Relaxed point defects in Ba4Zr3O10 (I4/mmm)

Each is one defect in a periodic cell, named by the atoms that it adds and removes. Nearby atoms may have rearranged, and its site needn't be the most stable one. Unless it was free, the lattice is the bulk crystal's, which may come from another functional.

One O vacancy (Ba32O79Zr24), relaxed in r2SCAN:
135
Lattice="-8.4089 -8.4089 0 -8.4089 8.4089 0 10.5112 -14.7156 -15.1292" pbc="T T T"
O 2.102 -21.026 -15.121
O 0 -18.922 -15.125
Zr 2.103 -18.922 -15.125
O 4.204 -18.923 -15.117
O -2.104 -16.818 -15.125
O 2.102 -16.82 -15.121
O 6.309 -16.819 -15.125
O -4.208 -14.716 -15.121
Zr -2.104 -14.715 -15.125
O -0.003 -14.716 -15.121
Zr 2.102 -14.716 -15.121
O 4.206 -14.716 -15.117
Zr 6.308 -14.716 -15.123
O -2.105 -12.613 -15.117
O 2.102 -12.612 -15.117
O 6.309 -12.613 -15.119
O -0.001 -10.509 -15.125
Zr 2.102 -10.51 -15.123
O 4.205 -10.509 -15.119
Zr 6.307 -10.511 -15.127
Ba -4.191 -12.6 -13.054
Ba 8.396 -12.6 -13.053
Ba -0.015 -8.423 -13.053
Ba 4.218 -8.422 -13.053
O 2.1 -18.939 -13.021
Ba 0.001 -16.817 -13.038
Ba 4.203 -16.818 -13.038
O -2.121 -14.718 -13.021
O 2.101 -14.717 -13.025
O 6.328 -14.718 -13.021
Ba 0 -12.615 -13.038
Ba 4.203 -12.615 -13.037
O -2.101 -10.509 -13.025
O 2.1 -10.49 -13.021
O 6.309 -10.509 -13.025
O 2.101 -6.308 -13.028
Zr 2.102 -6.307 -10.969
O -2.101 -16.818 -10.929
O -4.219 -14.716 -10.879
Zr -2.105 -14.716 -10.891
O -0.001 -14.716 -10.935
Zr 2.102 -14.716 -10.901
O -6.307 -12.627 -10.879
O -2.101 -12.614 -10.932
O 2.102 -12.613 -10.937
O -8.409 -10.51 -10.929
Zr -6.307 -10.514 -10.891
O -4.205 -10.51 -10.932
Zr -2.103 -10.511 -10.897
O 0 -10.513 -10.93
Zr 2.102 -10.509 -10.89
O 4.204 -10.513 -10.933
Zr 6.306 -10.511 -10.896
O -6.307 -8.409 -10.935
O -2.104 -8.409 -10.93
O 2.102 -8.395 -10.877
O -4.204 -6.307 -10.937
Zr -2.1 -6.307 -10.89
O 0.014 -6.307 -10.877
O -2.104 -4.205 -10.933
Ba -4.174 -12.583 -8.962
Ba 0.004 -12.618 -8.963
Ba -8.404 -8.404 -8.965
Ba -4.209 -8.405 -8.963
Ba -0.031 -8.44 -8.961
Ba 4.235 -8.44 -8.961
Ba -4.21 -4.21 -8.963
Ba -0.031 -4.174 -8.961
O -2.064 -14.714 -8.808
O 2.102 -10.551 -8.807
O -6.305 -10.473 -8.808
O -2.103 -10.512 -8.807
O -6.306 -6.306 -8.81
O -2.142 -6.307 -8.807
O -2.104 -2.104 -8.807
O -4.179 -12.588 -6.299
O -8.415 -8.415 -6.32
O -4.197 -8.415 -6.315
O -0.024 -8.433 -6.296
O -8.415 -4.197 -6.315
O -4.199 -4.199 -6.315
O -0.025 -4.182 -6.298
O -4.182 -0.025 -6.298
Ba -6.305 -10.524 -6.167
Ba -2.102 -10.511 -6.158
Ba -10.524 -6.305 -6.167
Ba -6.305 -6.305 -6.163
Ba -2.092 -6.308 -6.165
Ba -6.308 -2.092 -6.165
Ba -2.105 -2.105 -6.16
Ba 2.101 -6.308 -6.069
O -4.205 -10.508 -4.182
Zr -8.408 -8.408 -4.24
O -6.307 -8.408 -4.208
Zr -4.206 -8.408 -4.228
O -2.106 -8.409 -4.181
O -8.408 -6.307 -4.208
O -4.206 -6.307 -4.206
O -0.002 -6.307 -4.195
Zr -12.607 -4.198 -4.222
O -10.508 -4.205 -4.182
Zr -8.408 -4.206 -4.228
O -6.307 -4.206 -4.206
Zr -4.206 -4.206 -4.23
O -2.106 -4.204 -4.182
Zr -0.008 -4.198 -4.221
O 2.102 -4.202 -4.198
O -8.409 -2.106 -4.181
O -4.204 -2.106 -4.182
O 0 -2.099 -4.186
Zr -8.416 -0.007 -4.219
O -6.307 -0.002 -4.195
Zr -4.198 -0.008 -4.221
O -2.099 0 -4.186
O -4.202 2.102 -4.198
O -8.401 -8.401 -2.102
Ba -10.513 -6.304 -2.087
Ba -6.304 -6.304 -2.087
O -12.616 -4.207 -2.092
O -8.4 -4.214 -2.095
O -4.214 -4.214 -2.096
Ba -14.713 -2.104 -2.087
Ba -10.511 -2.102 -2.077
Ba -6.308 -2.104 -2.08
Ba -2.106 -2.106 -2.083
O -12.623 0.009 -2.095
O -8.408 0.001 -2.089
O -4.204 0.002 -2.091
Ba -10.512 2.101 -2.08
Ba -6.308 2.101 -2.075
O -8.407 4.205 -2.091
Zr -8.409 -8.409 -0.027
Zr -4.205 -4.205 0
O -2.099 -0.001 0.001
O -8.409 6.31 0.001
